Relaxed structures: P63/mmc Cr2AlC(0001) on P63/mmc Ti3AlC2(0001)

9 cells of Cr2AlC(0001) on 7 of Ti3AlC2(0001), with [2-1-10] along [5-4-10]; the film is strained by −4.2% and −4.2% in the plane and +2.0% along its normal. The learned potential PET-MAD placed the film on the substrate, for up to three pairs of terminations. DFT then relaxed up to 6 Å on each side of the interface, with the rest of the substrate held and the rest of the film rigid, and the same atoms of each slab alone.

The interface (32 Al, 46 C, 36 Cr and 42 Ti atoms), relaxed in r2SCAN+rVV10:
156
Lattice="-1.5335 7.9681 0 -6.1339 -5.3121 0 0 0 43.2" pbc="T T F"
Al -4.597 -2.658 6.836
Al -6.13 -0.002 6.836
Al -3.063 -0.002 6.836
Al -7.664 2.655 6.836
Al -4.597 2.655 6.836
Al -1.53 2.655 6.836
Al -3.063 5.311 6.836
Ti -6.135 -3.542 9.075
Ti -4.602 -0.886 9.075
Ti -1.535 -0.886 9.075
Ti -6.135 1.77 9.075
Ti -3.068 1.77 9.075
Ti -4.602 4.426 9.075
Ti -1.535 4.426 9.075
C -6.135 -1.772 10.164
C -3.068 -1.772 10.164
C -4.601 0.884 10.164
C -1.534 0.884 10.164
C -6.135 3.54 10.164
C -3.068 3.54 10.164
C -1.534 6.196 10.164
Ti -4.602 -2.656 11.444
Ti -6.136 0 11.444
Ti -3.069 0 11.444
Ti -0.002 0 11.444
Ti -4.602 2.656 11.444
Ti -1.535 2.656 11.444
Ti -3.069 5.312 11.444
C -6.134 -3.541 12.733
C -4.6 -0.885 12.733
C -1.533 -0.885 12.733
C -6.134 1.771 12.733
C -3.067 1.771 12.733
C -4.6 4.427 12.733
C -1.533 4.427 12.733
Ti -6.134 -1.771 13.811
Ti -3.067 -1.771 13.811
Ti -4.6 0.885 13.811
Ti -1.533 0.885 13.811
Ti -6.134 3.541 13.811
Ti -3.067 3.541 13.811
Ti -1.533 6.198 13.811
Al -4.6 -2.656 16.092
Al -6.134 0 16.092
Al -3.067 0 16.092
Al 0 0 16.092
Al -4.6 2.656 16.092
Al -1.533 2.656 16.092
Al -3.067 5.312 16.092
Ti -6.134 -1.771 18.372
Ti -3.067 -1.771 18.372
Ti -4.6 0.885 18.372
Ti -1.533 0.885 18.372
Ti -6.134 3.541 18.372
Ti -3.067 3.541 18.372
Ti -1.533 6.198 18.372
C -6.132 -3.541 19.449
C -4.598 -0.888 19.449
C -1.529 -0.889 19.448
C -6.13 1.765 19.442
C -4.598 4.423 19.449
C -1.533 4.42 19.448
C -3.06 1.766 19.45
Ti -4.599 -2.655 20.748
Ti -6.136 -0.006 20.75
Ti -3.058 -0.015 20.747
Ti -4.595 2.645 20.75
Ti -7.665 2.652 20.748
Ti -3.075 5.301 20.749
Ti -1.532 2.651 20.759
C -6.154 -1.751 22.037
C -3.066 -1.78 22.022
C -4.604 0.869 22.007
C -1.5 0.879 22.036
C -6.126 3.528 22.005
C -3.08 3.504 22.039
C -1.536 6.198 22.005
Ti -6.067 -3.506 23.136
Ti -4.596 -0.89 23.139
Ti -1.524 -0.905 23.138
Ti -3.054 1.675 23.134
Ti -6.128 1.757 23.131
Ti -4.621 4.404 23.14
Ti -1.605 4.461 23.136
Cr -5.15 0.476 25.437
Cr -5.658 3.174 25.424
Cr -1.589 6.677 25.441
Cr -4.643 -2.227 25.469
Cr -2.656 -0.352 25.466
Cr -0.645 1.349 25.485
Cr -3.108 2.356 25.5
Cr -0.988 3.947 25.493
Cr -3.559 4.942 25.474
C -7.205 2.855 26.548
C -6.155 -2.508 26.637
C -4.152 -0.7 26.588
C -6.681 0.188 26.557
C -2.136 1.099 26.626
C -4.648 1.981 26.558
C -2.562 3.77 26.628
C -5.126 4.622 26.589
C -3.11 6.428 26.579
Cr -5.136 -3.67 27.725
Cr -3.104 -1.858 27.707
Cr -5.663 -0.974 27.725
Cr -1.062 -0.089 27.721
Cr -3.655 0.807 27.721
Cr -6.178 1.684 27.69
Cr -4.125 3.455 27.733
Cr -2.064 5.247 27.715
Cr -1.571 2.561 27.759
Al -4.64 -2.17 29.826
Al -2.605 -0.392 29.824
Al -5.162 0.49 29.831
Al -0.548 1.373 29.836
Al -3.113 2.259 29.837
Al -5.659 3.139 29.832
Al -1.063 4.038 29.835
Al -3.617 4.922 29.827
Al -1.576 6.696 29.83
Cr -5.153 -3.635 31.933
Cr -3.108 -1.865 31.933
Cr -5.664 -0.979 31.933
Cr -1.063 -0.094 31.933
Cr -3.619 0.791 31.933
Cr -6.175 1.677 31.933
Cr -1.575 2.562 31.933
Cr -4.13 3.447 31.933
Cr -2.086 5.218 31.933
C -6.175 -2.455 33.055
C -4.131 -0.684 33.055
C -6.687 0.201 33.055
C -2.086 1.086 33.055
C -4.642 1.972 33.055
C -7.198 2.857 33.055
C -2.597 3.742 33.055
C -5.153 4.628 33.055
C -3.108 6.398 33.055
Cr -4.642 -2.161 34.163
Cr -2.597 -0.39 34.163
Cr -5.153 0.495 34.163
Cr -0.552 1.381 34.163
Cr -3.108 2.266 34.163
Cr -5.664 3.151 34.163
Cr -1.064 4.037 34.163
Cr -3.619 4.922 34.163
Cr -1.575 6.693 34.163
Al -5.154 -3.635 36.335
Al -3.11 -1.864 36.335
Al -5.665 -0.978 36.335
Al -1.065 -0.093 36.335
Al -3.621 0.792 36.335
Al -6.176 1.678 36.335
Al -1.576 2.563 36.335
Al -4.132 3.448 36.335
Al -2.087 5.219 36.335

The strained slab of P63/mmc Cr2AlC(0001) alone (18 Al, 18 C and 36 Cr atoms), relaxed in r2SCAN+rVV10:
72
Lattice="-1.5335 7.9681 0 -6.1339 -5.3121 0 0 0 24" pbc="T T F"
Cr -4.648 -2.197 6.603
Cr -2.603 -0.427 6.603
Cr -5.159 0.459 6.603
Cr -0.559 1.344 6.603
Cr -3.115 2.229 6.603
Cr -5.67 3.115 6.603
Cr -1.07 4 6.603
Cr -3.626 4.885 6.603
Cr -1.581 6.656 6.603
C -6.179 -2.485 7.674
C -4.134 -0.715 7.674
C -6.69 0.171 7.674
C -2.09 1.056 7.674
C -4.646 1.942 7.674
C -7.201 2.827 7.674
C -2.601 3.712 7.674
C -5.157 4.598 7.674
C -3.112 6.368 7.674
Cr -5.155 -3.662 8.813
Cr -3.111 -1.891 8.813
Cr -5.667 -1.006 8.813
Cr -1.066 -0.121 8.813
Cr -3.622 0.765 8.813
Cr -6.178 1.65 8.813
Cr -1.577 2.536 8.813
Cr -4.133 3.421 8.813
Cr -2.088 5.192 8.813
Al -4.648 -2.196 10.918
Al -2.603 -0.425 10.918
Al -5.159 0.46 10.918
Al -0.558 1.346 10.918
Al -3.114 2.231 10.918
Al -5.67 3.116 10.918
Al -1.069 4.002 10.918
Al -3.625 4.887 10.918
Al -1.581 6.658 10.918
Cr -5.157 -3.666 13.021
Cr -3.112 -1.895 13.021
Cr -5.668 -1.01 13.021
Cr -1.067 -0.125 13.021
Cr -3.623 0.761 13.021
Cr -6.179 1.646 13.021
Cr -1.579 2.531 13.021
Cr -4.134 3.417 13.021
Cr -2.09 5.188 13.021
C -6.18 -2.486 14.143
C -4.135 -0.715 14.143
C -6.691 0.17 14.143
C -2.09 1.056 14.143
C -4.646 1.941 14.143
C -7.202 2.826 14.143
C -2.602 3.712 14.143
C -5.157 4.597 14.143
C -3.113 6.368 14.143
Cr -4.646 -2.191 15.25
Cr -2.601 -0.421 15.25
Cr -5.157 0.465 15.25
Cr -0.557 1.35 15.25
Cr -3.112 2.235 15.25
Cr -5.668 3.121 15.25
Cr -1.068 4.006 15.25
Cr -3.624 4.891 15.25
Cr -1.579 6.662 15.25
Al -5.158 -3.665 17.422
Al -3.114 -1.894 17.422
Al -5.669 -1.009 17.422
Al -1.069 -0.124 17.422
Al -3.625 0.762 17.422
Al -6.181 1.647 17.422
Al -1.58 2.532 17.422
Al -4.136 3.418 17.422
Al -2.091 5.188 17.422

The interface (32 Al, 46 C, 36 Cr and 42 Ti atoms), relaxed in r2SCAN+rVV10:
156
Lattice="-1.5335 7.9681 0 -6.1339 -5.3121 0 0 0 43.2" pbc="T T F"
Ti -6.135 -1.77 6.97
Ti -3.068 -1.77 6.97
Ti -4.602 0.886 6.97
Ti -1.535 0.886 6.97
Ti -6.135 3.542 6.97
Ti -3.068 3.542 6.97
Ti -1.535 6.199 6.97
C -6.134 -3.541 8.009
C -4.6 -0.885 8.009
C -1.534 -0.885 8.009
C -6.134 1.771 8.009
C -3.067 1.771 8.009
C -4.6 4.427 8.009
C -1.534 4.427 8.009
Ti -4.602 -2.655 9.327
Ti -6.136 0.001 9.327
Ti -3.069 0.001 9.327
Ti -0.002 0.001 9.327
Ti -4.602 2.657 9.327
Ti -1.535 2.657 9.327
Ti -3.069 5.314 9.327
C -6.133 -1.77 10.605
C -3.066 -1.771 10.605
C -4.599 0.886 10.605
C -1.532 0.886 10.605
C -6.133 3.542 10.605
C -3.066 3.542 10.605
C -1.532 6.198 10.605
Ti -6.134 -3.541 11.678
Ti -4.6 -0.885 11.678
Ti -1.533 -0.885 11.678
Ti -6.134 1.771 11.678
Ti -3.067 1.771 11.678
Ti -4.6 4.427 11.678
Ti -1.533 4.427 11.678
Al -4.6 -2.656 13.958
Al -6.134 0 13.958
Al -3.067 0 13.958
Al 0 0 13.958
Al -4.6 2.656 13.958
Al -1.533 2.656 13.958
Al -3.067 5.312 13.958
Ti -6.134 -3.541 16.239
Ti -4.6 -0.885 16.239
Ti -1.533 -0.885 16.239
Ti -6.134 1.771 16.239
Ti -3.067 1.771 16.239
Ti -4.6 4.427 16.239
Ti -1.533 4.427 16.239
C -6.134 -1.771 17.317
C -3.067 -1.771 17.317
C -4.6 0.885 17.317
C -1.533 0.885 17.317
C -6.134 3.541 17.317
C -3.067 3.541 17.317
C -1.533 6.198 17.317
Ti -4.605 -2.658 18.602
Ti -6.14 -0.011 18.593
Ti -3.066 0.008 18.603
Ti -0.006 0.014 18.594
Ti -4.584 2.658 18.594
Ti -1.532 2.657 18.633
Ti -3.059 5.311 18.604
C -6.131 1.773 19.845
C -6.14 -3.542 19.932
C -4.612 -0.899 19.875
C -1.538 -0.864 19.878
C -3.063 1.779 19.931
C -4.579 4.423 19.876
C -1.526 4.423 19.931
Ti -3.067 -1.765 20.928
Ti -4.643 0.87 20.922
Ti -6.092 3.515 20.923
Ti -1.524 6.252 20.925
Ti -6.119 -1.759 21.017
Ti -1.533 0.875 21.02
Ti -3.077 3.558 21.02
Al -5.869 -5.021 23.29
Al -3.848 -3.145 23.281
Al -3.867 -0.402 23.283
Al -6.526 0.071 23.292
Al -4.483 2.278 23.287
Al -1.537 2.669 23.348
Al -3.023 6.215 23.282
Cr -4.601 -2.035 25.422
Cr -2.521 -0.31 25.422
Cr -5.075 0.596 25.364
Cr -0.534 1.485 25.441
Cr -3.05 2.365 25.44
Cr -5.651 3.271 25.367
Cr -1.02 4.109 25.445
Cr -3.604 4.99 25.418
Cr -1.54 6.748 25.366
C -5.12 -3.534 26.514
C -3.065 -1.777 26.513
C -5.622 -0.87 26.525
C -1.001 -0.02 26.526
C -3.563 0.875 26.517
C -6.134 1.76 26.477
C -4.112 3.522 26.524
C -2.055 5.294 26.516
C -1.537 2.65 26.581
Cr -4.086 -0.589 27.645
Cr -6.644 0.296 27.638
Cr -4.614 2.049 27.634
Cr -7.146 2.929 27.635
Cr -5.127 4.708 27.64
Cr -3.061 6.473 27.643
Cr -6.128 -2.36 27.658
Cr -2.038 1.158 27.658
Cr -2.575 3.828 27.659
Al -0.506 1.468 29.748
Al -3.072 2.351 29.749
Al -1.025 4.132 29.748
Al -4.598 -2.07 29.752
Al -2.554 -0.305 29.753
Al -5.114 0.586 29.751
Al -5.624 3.237 29.751
Al -3.584 5.012 29.753
Al -1.532 6.783 29.752
Cr -6.136 -2.372 31.853
Cr -4.092 -0.601 31.853
Cr -6.648 0.284 31.853
Cr -2.047 1.17 31.853
Cr -4.603 2.055 31.853
Cr -7.159 2.94 31.853
Cr -2.558 3.826 31.853
Cr -5.114 4.711 31.853
Cr -3.07 6.482 31.853
C -5.114 -3.553 32.975
C -3.07 -1.782 32.975
C -5.625 -0.897 32.975
C -1.025 -0.011 32.975
C -3.581 0.874 32.975
C -6.137 1.759 32.975
C -1.536 2.645 32.975
C -4.092 3.53 32.975
C -2.047 5.301 32.975
Cr -4.602 -2.077 34.083
Cr -2.558 -0.307 34.083
Cr -5.114 0.579 34.083
Cr -0.513 1.464 34.083
Cr -3.069 2.349 34.083
Cr -5.625 3.235 34.083
Cr -1.024 4.12 34.083
Cr -3.58 5.005 34.083
Cr -1.535 6.776 34.083
Al -6.138 -2.373 36.255
Al -4.093 -0.602 36.255
Al -6.649 0.283 36.255
Al -2.049 1.169 36.255
Al -4.605 2.054 36.255
Al -7.16 2.939 36.255
Al -2.56 3.825 36.255
Al -5.116 4.71 36.255
Al -3.071 6.481 36.255

The interface (32 Al, 46 C, 36 Cr and 42 Ti atoms), relaxed in r2SCAN+rVV10:
156
Lattice="-1.5335 7.9681 0 -6.1339 -5.3121 0 0 0 43.2" pbc="T T F"
Al -4.597 -2.658 6.845
Al -6.13 -0.002 6.845
Al -3.063 -0.002 6.845
Al -7.664 2.655 6.845
Al -4.597 2.655 6.845
Al -1.53 2.655 6.845
Al -3.063 5.311 6.845
Ti -6.135 -3.542 9.084
Ti -4.602 -0.886 9.084
Ti -1.535 -0.886 9.084
Ti -6.135 1.77 9.084
Ti -3.068 1.77 9.084
Ti -4.602 4.426 9.084
Ti -1.535 4.426 9.084
C -6.135 -1.772 10.172
C -3.068 -1.772 10.172
C -4.601 0.884 10.172
C -1.534 0.884 10.172
C -6.135 3.54 10.172
C -3.068 3.54 10.172
C -1.534 6.196 10.172
Ti -4.602 -2.656 11.453
Ti -6.136 0 11.453
Ti -3.069 0 11.453
Ti -0.002 0 11.453
Ti -4.602 2.656 11.453
Ti -1.535 2.656 11.453
Ti -3.069 5.312 11.453
C -6.134 -3.541 12.742
C -4.6 -0.885 12.742
C -1.533 -0.885 12.742
C -6.134 1.771 12.742
C -3.067 1.771 12.742
C -4.6 4.427 12.742
C -1.533 4.427 12.742
Ti -6.134 -1.771 13.82
Ti -3.067 -1.771 13.82
Ti -4.6 0.885 13.82
Ti -1.533 0.885 13.82
Ti -6.134 3.541 13.82
Ti -3.067 3.541 13.82
Ti -1.533 6.198 13.82
Al -4.6 -2.656 16.1
Al -6.134 0 16.1
Al -3.067 0 16.1
Al 0 0 16.1
Al -4.6 2.656 16.1
Al -1.533 2.656 16.1
Al -3.067 5.312 16.1
Ti -6.134 -1.771 18.381
Ti -3.067 -1.771 18.381
Ti -4.6 0.885 18.381
Ti -1.533 0.885 18.381
Ti -6.134 3.541 18.381
Ti -3.067 3.541 18.381
Ti -1.533 6.198 18.381
C -1.531 -0.889 19.448
C -6.134 -3.542 19.451
C -4.597 -0.889 19.454
C -6.127 1.769 19.453
C -3.064 1.771 19.455
C -4.6 4.422 19.456
C -1.531 4.426 19.454
Ti -4.609 -2.66 20.735
Ti -6.124 -0.002 20.736
Ti -3.068 -0.004 20.74
Ti -7.663 2.656 20.744
Ti -4.597 2.654 20.746
Ti -1.535 2.669 20.74
Ti -3.07 5.306 20.744
C -6.141 -1.761 22.026
C -3.072 -1.784 22.024
C -4.57 0.879 22.043
C -1.529 0.886 22.018
C -6.156 3.524 22.039
C -1.529 6.21 22.019
C -3.072 3.564 22.063
Ti -6.161 -3.523 23.102
Ti -4.593 -0.919 23.104
Ti -1.54 -0.889 23.084
Ti -6.108 1.722 23.099
Ti -3.015 1.782 23.096
Ti -4.668 4.422 23.101
Ti -1.51 4.484 23.108
Al -5.004 -2.683 25.51
Al -3.018 -0.941 25.516
Al -5.705 -0.026 25.506
Al -1.064 0.731 25.525
Al -2.031 6.154 25.531
Al -6.149 2.694 25.632
Al -1.533 3.301 25.561
Al -3.668 1.676 25.69
Al -3.963 4.354 25.688
Cr -4.592 -1.238 27.646
Cr -2.542 0.516 27.703
Cr -5.119 1.405 27.706
Cr -0.49 2.276 27.665
Cr -3.057 3.167 27.723
Cr -5.611 4.067 27.706
Cr -1.031 4.933 27.661
Cr -3.569 5.839 27.706
Cr -1.531 7.595 27.702
C -5.609 -4.202 28.815
C -3.573 -2.415 28.808
C -6.122 -1.544 28.778
C -1.524 -0.655 28.828
C -4.083 0.23 28.808
C -6.648 1.103 28.811
C -2.023 1.993 28.816
C -4.594 2.883 28.83
C -2.549 4.654 28.82
Cr -5.101 -2.709 29.926
Cr -3.064 -0.944 29.939
Cr -5.617 -0.071 29.923
Cr -1.005 0.822 29.942
Cr -3.568 1.704 29.94
Cr -6.125 2.591 29.942
Cr -1.512 3.475 29.928
Cr -4.08 4.369 29.942
Cr -2.034 6.128 29.942
Al -4.592 -1.248 32.035
Al -2.547 0.522 32.035
Al -5.103 1.408 32.035
Al -0.502 2.293 32.035
Al -3.058 3.178 32.035
Al -5.614 4.064 32.035
Al -1.014 4.949 32.035
Al -3.569 5.834 32.035
Al -1.525 7.605 32.035
Cr -5.102 -2.721 34.14
Cr -3.058 -0.95 34.14
Cr -5.613 -0.065 34.14
Cr -1.013 0.821 34.14
Cr -3.569 1.706 34.14
Cr -6.125 2.591 34.14
Cr -1.524 3.477 34.14
Cr -4.08 4.362 34.14
Cr -2.035 6.133 34.14
C -5.613 -4.196 35.285
C -3.569 -2.425 35.285
C -6.125 -1.54 35.285
C -1.524 -0.655 35.285
C -4.08 0.231 35.285
C -6.636 1.116 35.285
C -2.035 2.001 35.285
C -4.591 2.887 35.285
C -2.547 4.657 35.285
Cr -4.591 -1.244 36.373
Cr -2.546 0.526 36.373
Cr -5.102 1.412 36.373
Cr -0.501 2.297 36.373
Cr -3.057 3.183 36.373
Cr -5.613 4.068 36.373
Cr -1.013 4.953 36.373
Cr -3.568 5.839 36.373
Cr -1.524 7.609 36.373

The strained slab of P63/mmc Cr2AlC(0001) alone (18 Al, 18 C and 36 Cr atoms), relaxed in r2SCAN+rVV10:
72
Lattice="-1.5335 7.9681 0 -6.1339 -5.3121 0 0 0 24" pbc="T T F"
Al -5.101 -2.703 6.616
Al -3.057 -0.933 6.616
Al -5.612 -0.047 6.616
Al -1.012 0.838 6.616
Al -3.568 1.723 6.616
Al -6.124 2.609 6.616
Al -1.523 3.494 6.616
Al -4.079 4.379 6.616
Al -2.034 6.15 6.616
Cr -4.594 -1.239 8.733
Cr -2.55 0.531 8.733
Cr -5.105 1.417 8.733
Cr -0.505 2.302 8.733
Cr -3.061 3.187 8.733
Cr -5.616 4.073 8.733
Cr -1.016 4.958 8.733
Cr -3.572 5.843 8.733
Cr -1.527 7.614 8.733
C -5.614 -4.184 9.86
C -3.57 -2.413 9.859
C -6.125 -1.528 9.86
C -1.525 -0.643 9.86
C -4.081 0.243 9.86
C -6.636 1.128 9.86
C -2.036 2.013 9.86
C -4.592 2.899 9.86
C -2.547 4.669 9.86
Cr -5.1 -2.7 10.982
Cr -3.055 -0.929 10.982
Cr -5.611 -0.044 10.982
Cr -1.011 0.842 10.982
Cr -3.566 1.727 10.982
Cr -6.122 2.612 10.982
Cr -1.522 3.498 10.982
Cr -4.078 4.383 10.982
Cr -2.033 6.154 10.982
Al -4.591 -1.231 13.084
Al -2.546 0.54 13.084
Al -5.102 1.425 13.084
Al -0.502 2.311 13.084
Al -3.057 3.196 13.084
Al -5.613 4.081 13.084
Al -1.013 4.967 13.084
Al -3.569 5.852 13.084
Al -1.524 7.623 13.084
Cr -5.101 -2.703 15.189
Cr -3.057 -0.932 15.189
Cr -5.613 -0.047 15.189
Cr -1.012 0.838 15.189
Cr -3.568 1.724 15.189
Cr -6.124 2.609 15.189
Cr -1.523 3.494 15.189
Cr -4.079 4.38 15.189
Cr -2.034 6.151 15.189
C -5.613 -4.178 16.334
C -3.568 -2.408 16.334
C -6.124 -1.522 16.334
C -1.523 -0.637 16.334
C -4.079 0.248 16.334
C -6.635 1.134 16.334
C -2.034 2.019 16.334
C -4.59 2.904 16.334
C -2.546 4.675 16.334
Cr -4.59 -1.227 17.422
Cr -2.545 0.544 17.422
Cr -5.101 1.43 17.422
Cr -0.501 2.315 17.422
Cr -3.056 3.2 17.422
Cr -5.612 4.086 17.422
Cr -1.012 4.971 17.422
Cr -3.567 5.856 17.422
Cr -1.523 7.627 17.422
